Relaxed surfaces of N2Be9O6 (P63/mmc)

Miller indices refer to the conventional cell with roughly a = 2.7 Å, c = 36.1 Å. A slab's termination, or an adsorbate's site, needn't be the most stable one. Unless it was free, the lattice is the bulk crystal's, which may come from another functional.

A (10-10) slab (90 Be, 20 N and 60 O atoms), relaxed in r2SCAN:
170
Lattice="2.738 0 0 0 35.9996 0 0 0 24.4855" pbc="T T F"
O 0 24.679 6.749
Be 0 27 6.667
O 0 29.321 6.749
O 0 20.365 6.829
O 0 33.635 6.829
Be 0 18.841 6.964
Be 0 23.175 7.03
Be 0 30.824 7.03
Be 0 35.159 6.964
N 1.369 27 7.277
N 1.369 9 7.39
Be 1.369 25.196 7.393
Be 1.369 28.804 7.393
N 1.369 18.046 7.53
Be 1.369 20.846 7.457
O 1.369 22.56 7.521
O 1.369 31.439 7.521
Be 1.369 33.154 7.457
N 1.369 35.954 7.53
O 1.369 4.53 7.618
Be 1.369 7.436 7.61
Be 1.369 10.564 7.61
O 1.369 13.47 7.618
Be 1.369 3.049 7.84
Be 1.369 14.951 7.84
Be 0 0.738 8.237
Be 0 5.093 8.207
O 0 6.765 8.197
Be 0 9 8.202
O 0 11.235 8.197
Be 0 12.907 8.207
Be 0 17.262 8.237
O 0 2.385 8.308
O 0 15.615 8.308
Be 1.369 27 8.966
Be 1.369 18.764 9.11
O 1.369 24.739 9.065
O 1.369 29.261 9.065
Be 1.369 35.235 9.11
O 1.369 20.401 9.152
Be 1.369 23.079 9.152
Be 1.369 30.921 9.152
O 1.369 33.599 9.152
N 0 9 9.838
Be 0 25.278 9.841
N 0 27 9.766
Be 0 28.721 9.841
N 0 0.01 9.895
O 0 4.572 9.915
Be 0 7.299 9.866
Be 0 10.7 9.866
O 0 13.428 9.915
N 0 17.99 9.895
Be 0 20.891 9.884
O 0 22.576 9.888
O 0 31.424 9.888
Be 0 33.108 9.884
Be 0 2.936 9.951
Be 0 15.064 9.951
O 1.369 6.75 10.643
O 1.369 11.25 10.643
Be 1.369 0.745 10.663
O 1.369 2.397 10.673
Be 1.369 5.089 10.658
Be 1.369 9 10.663
Be 1.369 12.91 10.658
O 1.369 15.603 10.673
Be 1.369 17.255 10.663
O 0 24.747 11.442
Be 0 27 11.393
O 0 29.252 11.442
Be 0 18.751 11.456
O 0 20.394 11.476
Be 0 23.093 11.468
Be 0 30.906 11.468
O 0 33.605 11.476
Be 0 35.248 11.456
N 1.369 0 12.243
Be 1.369 7.294 12.249
Be 1.369 10.706 12.249
N 1.369 18 12.243
Be 1.369 20.915 12.23
O 1.369 22.575 12.234
Be 1.369 25.294 12.236
N 1.369 27 12.213
Be 1.369 28.706 12.236
O 1.369 31.424 12.234
Be 1.369 33.084 12.23
Be 1.369 2.915 12.255
O 1.369 4.576 12.252
N 1.369 9 12.272
O 1.369 13.424 12.252
Be 1.369 15.084 12.255
Be 0 0.751 13.03
O 0 2.394 13.01
Be 0 5.093 13.017
O 0 6.747 13.044
O 0 11.253 13.044
Be 0 12.907 13.017
O 0 15.606 13.01
Be 0 17.249 13.03
Be 0 9 13.093
Be 1.369 18.745 13.823
O 1.369 20.397 13.812
Be 1.369 23.089 13.828
O 1.369 24.749 13.843
Be 1.369 27 13.822
O 1.369 29.25 13.843
Be 1.369 30.91 13.828
O 1.369 33.602 13.812
Be 1.369 35.255 13.823
Be 0 20.936 14.534
Be 0 33.063 14.534
Be 0 2.891 14.601
O 0 4.576 14.598
Be 0 7.278 14.644
Be 0 10.721 14.644
O 0 13.424 14.598
Be 0 15.108 14.601
N 0 18.01 14.591
O 0 22.572 14.571
Be 0 25.299 14.619
N 0 27 14.648
Be 0 28.7 14.619
O 0 31.427 14.571
N 0 35.99 14.591
N 0 9 14.72
O 1.369 2.401 15.333
Be 1.369 5.079 15.333
Be 1.369 12.921 15.333
O 1.369 15.599 15.333
Be 1.369 0.765 15.375
O 1.369 6.739 15.421
O 1.369 11.261 15.421
Be 1.369 17.235 15.375
Be 1.369 9 15.52
Be 0 18.738 16.249
O 0 20.385 16.178
O 0 33.615 16.178
Be 0 35.262 16.249
Be 0 23.093 16.278
O 0 24.765 16.289
Be 0 27 16.283
O 0 29.234 16.289
Be 0 30.907 16.278
Be 1.369 21.049 16.645
Be 1.369 32.951 16.645
O 1.369 22.53 16.867
Be 1.369 25.436 16.875
Be 1.369 28.564 16.875
O 1.369 31.469 16.867
N 1.369 0.046 16.955
Be 1.369 2.846 17.028
O 1.369 4.56 16.964
O 1.369 13.439 16.964
Be 1.369 15.154 17.028
N 1.369 17.954 16.955
Be 1.369 7.196 17.092
Be 1.369 10.804 17.092
N 1.369 27 17.095
N 1.369 9 17.209
Be 0 0.841 17.521
Be 0 5.176 17.455
Be 0 12.824 17.455
Be 0 17.159 17.521
O 0 2.365 17.657
O 0 6.679 17.737
O 0 11.321 17.737
O 0 15.635 17.657
Be 0 9 17.818

A (10-12) slab (90 Be, 20 N and 60 O atoms), relaxed in r2SCAN:
170
Lattice="2.738 0 0 0 36.3106 0 0 0 26.7647" pbc="T T F"
O 1.369 1.987 6.829
Be 0 2.809 6.812
O 0 4.273 7.156
N 0 8.867 7.431
Be 0 7.284 7.461
Be 1.369 0.673 7.565
Be 1.369 4.829 7.788
Be 0 10.41 7.818
O 1.369 6.516 7.936
Be 1.369 8.795 8.237
O 0 13.327 8.197
Be 1.369 18.783 8.269
O 1.369 20.313 8.341
O 1.369 11.013 8.47
O 1.369 24.584 8.55
Be 0 14.773 8.608
Be 1.369 12.694 8.707
N 0 17.91 8.715
N 1.369 36.165 8.775
Be 1.369 23.091 8.884
Be 0 25.261 8.898
Be 0 20.717 9.024
Be 1.369 27.439 9.035
O 1.369 15.379 9.153
Be 1.369 17.034 9.304
O 0 22.42 9.314
O 1.369 4.246 9.438
O 1.369 29.066 9.39
N 0 26.845 9.46
Be 0 0.296 9.562
Be 1.369 2.698 9.552
Be 1.369 6.923 9.688
Be 1.369 30.591 9.83
O 0 2.047 9.901
N 1.369 8.598 9.859
O 1.369 33.442 9.999
Be 1.369 35.018 10.046
Be 1.369 10.294 10.074
Be 0 28.526 10.122
Be 0 4.687 10.248
O 0 6.295 10.398
Be 0 18.41 10.378
O 0 31.114 10.363
O 1.369 12.994 10.461
O 0 20.026 10.639
Be 0 32.939 10.557
Be 0 8.512 10.691
Be 1.369 14.62 10.714
O 0 10.739 10.899
Be 0 22.709 10.983
N 0 35.715 11.045
Be 0 12.393 11.138
N 1.369 17.53 11.05
Be 0 26.213 11.149
O 0 24.336 11.177
Be 1.369 20.421 11.427
O 0 15.058 11.5
Be 0 2.268 11.585
O 0 3.941 11.74
Be 0 16.701 11.712
O 1.369 22.083 11.655
O 0 28.809 11.685
Be 1.369 36.303 11.89
Be 1.369 24.691 11.964
N 1.369 26.426 12.004
Be 0 30.44 11.952
Be 0 6.647 12.079
O 1.369 1.665 12.19
N 0 8.317 12.294
Be 1.369 28.077 12.333
O 0 33.109 12.276
Be 0 10.017 12.438
Be 0 34.747 12.484
Be 1.369 4.361 12.572
Be 1.369 18.076 12.701
O 1.369 30.851 12.722
O 1.369 5.993 12.778
O 0 12.698 12.778
O 1.369 19.701 12.942
Be 1.369 32.542 12.927
Be 0 14.341 13.006
Be 1.369 8.248 13.133
O 1.369 10.454 13.262
Be 1.369 22.361 13.285
N 0 17.226 13.382
N 1.369 35.382 13.382
Be 1.369 12.092 13.48
O 1.369 23.999 13.503
Be 1.369 26.205 13.631
Be 1.369 1.91 13.838
O 1.369 14.751 13.823
Be 0 20.112 13.758
O 1.369 3.601 14.043
O 0 21.755 13.987
O 1.369 28.46 13.986
Be 1.369 16.377 14.064
Be 1.369 30.092 14.193
Be 0 24.436 14.327
Be 0 36.016 14.281
Be 1.369 6.376 14.431
O 0 1.344 14.489
N 0 26.135 14.471
O 1.369 32.788 14.574
Be 0 27.805 14.686
Be 0 4.013 14.812
N 1.369 8.027 14.761
Be 1.369 9.762 14.8
Be 1.369 34.46 14.875
O 0 30.512 15.025
O 0 5.644 15.08
O 1.369 12.369 15.109
Be 0 17.751 15.053
Be 0 32.184 15.18
Be 1.369 14.032 15.338
O 0 19.395 15.265
Be 0 8.24 15.615
O 0 10.116 15.587
Be 0 22.06 15.627
N 1.369 16.923 15.714
N 0 35.048 15.72
Be 0 11.743 15.781
O 0 23.713 15.866
O 0 14.426 16.126
Be 1.369 19.832 16.05
Be 0 25.94 16.073
Be 0 1.513 16.208
O 1.369 21.459 16.304
O 0 3.339 16.401
Be 0 16.043 16.387
O 0 28.157 16.367
Be 0 29.766 16.517
Be 0 5.927 16.643
Be 1.369 24.159 16.691
Be 1.369 35.745 16.718
O 1.369 1.01 16.765
Be 1.369 3.861 16.934
N 1.369 25.854 16.906
O 0 32.406 16.864
Be 1.369 27.53 17.077
Be 1.369 31.755 17.213
Be 0 34.156 17.203
N 0 7.608 17.304
O 1.369 30.206 17.326
O 1.369 5.386 17.374
O 0 12.033 17.451
Be 1.369 17.419 17.461
O 1.369 19.074 17.612
Be 1.369 7.014 17.729
Be 0 13.735 17.74
Be 0 9.192 17.866
Be 1.369 11.361 17.881
N 0 16.543 18.049
N 1.369 34.598 17.99
Be 1.369 21.759 18.058
O 1.369 9.869 18.215
Be 0 19.679 18.157
O 1.369 23.439 18.295
O 1.369 14.14 18.424
Be 1.369 15.669 18.495
Be 1.369 25.658 18.528
O 0 21.125 18.568
O 1.369 27.937 18.829
Be 0 24.043 18.947
Be 1.369 29.624 18.977
Be 1.369 33.779 19.199
N 0 25.585 19.334
Be 0 27.168 19.303
O 0 30.18 19.609
O 1.369 32.465 19.936
Be 0 31.644 19.953
